Relaxed structures: P42/mnm MnF2(110) on P42/nmc HfO2(101)

2 cells of MnF2(110) on 2 of HfO2(101), with [001] along [10-1]; the film is strained by +4.2% and −4.8% in the plane and +0.3% along its normal. The learned potential PET-MAD placed the film on the substrate, for up to three pairs of terminations. DFT then relaxed up to 6 Å on each side of the interface, with the rest of the substrate held and the rest of the film rigid, and the same atoms of each slab alone.

The interface (48 F, 28 Hf, 24 Mn and 56 O atoms), relaxed in r2SCAN+rVV10:
156
Lattice="0 6.265 0 -7.1284 0 0 0 0 53.76" pbc="T T F"
O -5.362 5.683 6.628
O -1.798 5.683 6.628
O -3.564 2.238 6.832
O 0 2.238 6.832
Hf -5.352 1.302 7.463
Hf -1.788 1.302 7.463
Hf -7.116 4.524 7.559
Hf -3.552 4.524 7.559
O -5.343 3.644 8.144
O -1.779 3.644 8.144
O -3.57 0.114 8.388
O -0.006 0.114 8.388
O -5.35 1.509 9.53
O -1.786 1.509 9.53
O -7.126 4.261 9.793
O -3.562 4.261 9.793
Hf -7.127 0.277 10.433
Hf -3.563 0.277 10.433
Hf -5.347 3.38 10.389
Hf -1.783 3.38 10.389
O -5.346 5.679 11.016
O -1.782 5.679 11.016
O -3.564 2.149 11.283
O 0 2.149 11.283
O -5.346 3.565 12.473
O -1.782 3.565 12.473
O -3.564 0.022 12.757
O 0 0.022 12.757
Hf -3.564 2.3 13.348
Hf 0 2.3 13.348
Hf -5.346 5.433 13.348
Hf -1.782 5.433 13.348
O -5.346 1.446 13.939
O -1.782 1.446 13.939
O -3.564 4.168 14.223
O 0 4.168 14.223
O -5.346 5.593 15.404
O -1.782 5.593 15.404
O -3.564 2.05 15.688
O 0 2.05 15.688
Hf -5.346 1.196 16.279
Hf -1.782 1.196 16.279
Hf -3.564 4.328 16.279
Hf 0 4.328 16.279
O -5.346 3.474 16.87
O -1.782 3.474 16.87
O -3.564 6.196 17.154
O 0 6.196 17.154
O -5.346 1.356 18.335
O -1.782 1.356 18.335
O -3.564 4.077 18.62
O 0 4.077 18.62
Hf -3.564 0.091 19.21
Hf 0 0.091 19.21
Hf -5.346 3.223 19.21
Hf -1.782 3.223 19.21
O -5.346 5.502 19.801
O -1.782 5.502 19.801
O -3.564 1.959 20.085
O 0 1.959 20.085
O -5.272 3.38 21.253
O -1.842 3.385 21.308
O -3.595 6.096 21.508
O -7.12 6.111 21.552
Hf -3.547 2.248 22.148
Hf -1.826 5.299 22.057
Hf -7.096 2.05 22.164
Hf -5.366 5.237 22.234
O -1.793 1.19 22.701
O -5.26 1.298 22.801
O -7.008 3.902 22.944
O -3.716 4.119 23.113
O -1.645 5.22 24.099
O -5.84 5.622 24.273
O -0.039 1.894 24.464
O -3.376 2.061 24.476
Hf -1.742 0.802 24.961
Hf -5.182 1.169 25.01
Hf -7.111 4.106 24.987
Hf -3.397 4.105 25.223
O -5.328 3.266 25.515
O -3.575 6.096 25.534
O -1.633 3.429 26.054
O -0.658 6.151 26.319
F -5.204 0.925 27.097
F -3.892 4.031 27.314
Mn -0.795 0.57 28.272
F -2.551 2.025 28.328
F -6.861 2.423 28.305
Mn -1.339 3.773 28.261
Mn -4.712 2.453 28.47
F -6.605 5.172 28.518
Mn -4.541 5.58 28.539
F -2.42 5.529 28.658
F -4.758 0.885 29.813
F -4.529 3.93 29.851
F -0.861 0.752 30.414
F -1.175 3.835 30.404
Mn -1.038 2.306 31.822
Mn -1.037 5.44 31.786
F -3.181 5.509 31.839
Mn -4.642 0.778 31.902
F -3.183 2.304 31.876
F -6.027 2.369 31.904
Mn -4.567 3.905 31.912
F -6.025 5.446 31.881
F -1.043 0.753 33.224
F -1.043 3.885 33.224
F -4.608 0.753 33.963
F -4.608 3.885 33.963
Mn -1.043 0.753 35.308
F -6.774 2.319 35.308
Mn -4.608 2.319 35.308
F -2.441 2.319 35.308
Mn -1.043 3.885 35.308
F -6.774 5.451 35.308
Mn -4.608 5.451 35.308
F -2.441 5.451 35.308
F -4.608 0.753 36.653
F -4.608 3.885 36.653
F -1.043 0.753 37.392
F -1.043 3.885 37.392
Mn -4.608 0.753 38.737
F -6.005 2.319 38.737
F -3.21 2.319 38.737
Mn -1.043 2.319 38.737
Mn -4.608 3.885 38.737
F -6.005 5.451 38.737
F -3.21 5.451 38.737
Mn -1.043 5.451 38.737
F -1.043 0.753 40.082
F -1.043 3.885 40.082
F -4.608 0.753 40.822
F -4.608 3.885 40.822
Mn -1.043 0.753 42.166
F -6.774 2.319 42.166
Mn -4.608 2.319 42.166
F -2.441 2.319 42.166
Mn -1.043 3.885 42.166
F -6.774 5.451 42.166
Mn -4.608 5.451 42.166
F -2.441 5.451 42.166
F -4.608 0.753 43.511
F -4.608 3.885 43.511
F -1.043 0.753 44.251
F -1.043 3.885 44.251
Mn -4.608 0.753 45.596
F -6.005 2.319 45.596
F -3.21 2.319 45.596
Mn -1.043 2.319 45.596
Mn -4.608 3.885 45.596
F -6.005 5.451 45.596
F -3.21 5.451 45.596
Mn -1.043 5.451 45.596
F -1.043 0.753 46.94
F -1.043 3.885 46.94

The strained slab of P42/mnm MnF2(110) alone (48 F and 24 Mn atoms), relaxed in r2SCAN+rVV10:
72
Lattice="0 6.265 0 -7.1284 0 0 0 0 33.6" pbc="T T F"
F -4.512 1.438 6.852
F -4.512 4.571 6.852
F -6.739 3.004 8.097
Mn -4.51 3.004 8.076
F -2.281 3.004 8.098
F -6.739 6.137 8.097
Mn -4.51 6.137 8.076
F -2.281 6.136 8.098
Mn -0.946 1.438 8.232
Mn -0.946 4.57 8.232
F -4.509 1.438 9.555
F -4.509 4.57 9.555
F -0.947 1.438 10.264
F -0.947 4.57 10.264
Mn -4.511 1.437 11.618
Mn -4.511 4.569 11.618
F -5.945 3.003 11.656
F -3.077 3.003 11.654
Mn -0.947 3.004 11.66
F -5.945 6.136 11.656
F -3.077 6.136 11.654
Mn -0.947 6.136 11.66
F -0.946 1.438 13.001
F -0.946 4.57 13.001
F -4.51 1.438 13.741
F -4.51 4.57 13.741
Mn -0.946 1.438 15.085
F -6.677 3.004 15.085
Mn -4.51 3.004 15.085
F -2.344 3.004 15.085
Mn -0.946 4.57 15.085
F -6.677 6.136 15.085
Mn -4.51 6.136 15.085
F -2.344 6.136 15.085
F -4.51 1.438 16.43
F -4.51 4.57 16.43
F -0.946 1.438 17.17
F -0.946 4.57 17.17
Mn -4.51 1.438 18.515
F -5.908 3.004 18.515
F -3.113 3.004 18.515
Mn -0.946 3.004 18.515
Mn -4.51 4.57 18.515
F -5.908 6.136 18.515
F -3.113 6.136 18.515
Mn -0.946 6.136 18.515
F -0.946 1.438 19.859
F -0.946 4.57 19.859
F -4.51 1.438 20.599
F -4.51 4.57 20.599
Mn -0.946 1.438 21.944
F -6.677 3.004 21.944
Mn -4.51 3.004 21.944
F -2.344 3.004 21.944
Mn -0.946 4.57 21.944
F -6.677 6.136 21.944
Mn -4.51 6.136 21.944
F -2.344 6.136 21.944
F -4.51 1.438 23.289
F -4.51 4.57 23.289
F -0.946 1.438 24.028
F -0.946 4.57 24.028
Mn -4.51 1.438 25.373
F -5.908 3.004 25.373
F -3.113 3.004 25.373
Mn -0.946 3.004 25.373
Mn -4.51 4.57 25.373
F -5.908 6.136 25.373
F -3.113 6.136 25.373
Mn -0.946 6.136 25.373
F -0.946 1.438 26.718
F -0.946 4.57 26.718
